Relaxed surfaces of Sc2SiS (R-3m)

Miller indices refer to the conventional cell with roughly a = 3.8 Å, c = 18.6 Å. A slab's termination, or an adsorbate's site, needn't be the most stable one. Unless it was free, the lattice is the bulk crystal's, which may come from another functional.

A (10-14) slab with H added as an adsorbate (HS6Sc12Si6), relaxed in RPBE with the first 16 atoms held:
25
Lattice="7.558 0 0 0 7.7371 0 0 0 20.3111" pbc="T T F"
Si 1.889 2.108 5.988
Si 5.668 2.108 5.988
S 1.889 6.026 6.2
S 5.668 6.026 6.2
Sc 0 0.197 6.328
Sc 3.779 0.197 6.328
Sc 0 4.076 6.29
Sc 3.779 4.076 6.29
S 0 0.177 8.906
S 3.779 0.177 8.906
Sc 1.889 2.143 8.865
Sc 5.668 2.143 8.865
Si 0 4.046 8.906
Si 3.779 4.046 8.906
Sc 1.889 5.948 8.946
Sc 5.668 5.948 8.946
Sc 0.009 0.107 11.465
Sc 3.774 0.105 11.466
Sc 3.721 3.95 11.509
Sc 0.057 3.951 11.509
S 1.89 1.997 11.617
S 5.669 2.039 11.6
Si 5.668 5.849 11.772
Si 1.889 5.946 11.848
H 5.678 7.113 12.724

A (10-14) slab with H added as an adsorbate (HS6Sc12Si6), relaxed in RPBE with the first 16 atoms held:
25
Lattice="7.558 0 0 0 7.7371 0 0 0 20.3111" pbc="T T F"
Si 1.889 2.108 5.988
Si 5.668 2.108 5.988
S 1.889 6.026 6.2
S 5.668 6.026 6.2
Sc 0 0.197 6.328
Sc 3.779 0.197 6.328
Sc 0 4.076 6.29
Sc 3.779 4.076 6.29
S 0 0.177 8.906
S 3.779 0.177 8.906
Sc 1.889 2.143 8.865
Sc 5.668 2.143 8.865
Si 0 4.046 8.906
Si 3.779 4.046 8.906
Sc 1.889 5.948 8.946
Sc 5.668 5.948 8.946
Sc 0 0.144 11.46
Sc 3.779 0.175 11.479
Sc 0 4.004 11.5
Sc 3.779 3.981 11.517
S 1.879 2.056 11.613
S 5.679 2.056 11.613
Si 1.923 5.973 11.833
Si 5.635 5.973 11.833
H 0 5.979 12.25

A (10-14) slab with O added as an adsorbate (OS6Sc12Si6), relaxed in RPBE with the first 16 atoms held:
25
Lattice="7.558 0 0 0 7.7371 0 0 0 20.3111" pbc="T T F"
Si 1.889 2.108 5.988
Si 5.668 2.108 5.988
S 1.889 6.026 6.2
S 5.668 6.026 6.2
Sc 0 0.197 6.328
Sc 3.779 0.197 6.328
Sc 0 4.076 6.29
Sc 3.779 4.076 6.29
S 0 0.177 8.906
S 3.779 0.177 8.906
Sc 1.889 2.143 8.865
Sc 5.668 2.143 8.865
Si 0 4.046 8.906
Si 3.779 4.046 8.906
Sc 1.889 5.948 8.946
Sc 5.668 5.948 8.946
Sc 3.858 0.188 11.462
Sc 7.478 0.188 11.462
S 1.889 1.886 11.485
S 5.668 2.104 11.64
Sc 0.071 4.021 11.567
Sc 3.708 4.021 11.567
Si 5.668 5.962 11.845
Si 1.889 6.195 11.966
O 1.89 4.577 12.526
